Relaxed surfaces of TlErTe2 (R-3m)

Miller indices refer to the conventional cell with roughly a = 4.4 Å, c = 24.5 Å. A slab's termination, or an adsorbate's site, needn't be the most stable one. Unless it was free, the lattice is the bulk crystal's, which may come from another functional.

A (10-14) slab (5 Er, 10 Te and 5 Tl atoms), relaxed in r2SCAN+rVV10:
20
Lattice="4.3694 0 0 0 9.5367 0 0 0 28.4404" pbc="T T F"
Te 0 6.172 7.603
Tl 2.185 3.51 7.764
Te 0 0.778 7.894
Er 2.185 8.187 8.064
Tl 0 5.619 10.9
Er 0 0.851 10.961
Te 2.185 8.222 10.97
Te 2.185 2.964 11.12
Te 0 0.654 14.013
Er 2.185 2.766 14.22
Tl 2.185 7.535 14.22
Te 0 4.878 14.427
Te 2.185 2.568 17.32
Er 0 4.681 17.479
Te 2.185 6.847 17.471
Tl 0 9.451 17.541
Er 2.185 6.882 20.376
Te 0 4.755 20.546
Tl 2.185 2.022 20.676
Te 0 8.897 20.837

A (10-14) slab (7 Er, 14 Te and 7 Tl atoms), relaxed in r2SCAN+rVV10 with the first 6 atoms held:
28
Lattice="4.3694 0 0 0 9.5367 0 0 0 34.8626" pbc="T T F"
Te 0 4.897 14.378
Te 2.185 2.638 17.273
Tl 0 0 17.431
Er 0 4.768 17.431
Te 2.185 6.899 17.589
Te 0 4.64 20.484
Te 0 6.126 7.605
Tl 2.185 3.459 7.766
Te 0 0.721 7.916
Er 2.185 8.135 8.095
Tl 0 5.569 10.899
Er 0 0.801 10.973
Te 2.185 8.168 11.007
Te 2.185 2.913 11.106
Te 0 0.656 14.035
Er 2.185 2.78 14.21
Tl 2.185 7.518 14.301
Tl 2.185 2.018 20.562
Er 2.185 6.757 20.652
Te 0 8.88 20.827
Te 2.185 6.624 23.756
Te 2.185 1.368 23.855
Er 0 8.736 23.889
Tl 0 3.968 23.964
Er 2.185 1.402 26.768
Te 0 8.816 26.947
Tl 2.185 6.077 27.096
Te 0 3.411 27.257
